Relaxed surfaces of Y2OsI2 (R-3m)

Miller indices refer to the conventional cell with roughly a = 4.1 Å, c = 31.3 Å. A slab's termination, or an adsorbate's site, needn't be the most stable one. Unless it was free, the lattice is the bulk crystal's, which may come from another functional.

A (0001) slab (2 I, 1 Os and 2 Y atoms), relaxed in r2SCAN+rVV10:
5
Lattice="4.087 0 0 -2.0435 3.5394 0 0 0 22.5003" pbc="T T F"
I 0 0 7.646
Y 2.043 1.18 9.723
Os 0 2.36 11.25
Y 0 0 12.777
I 2.043 1.18 14.855
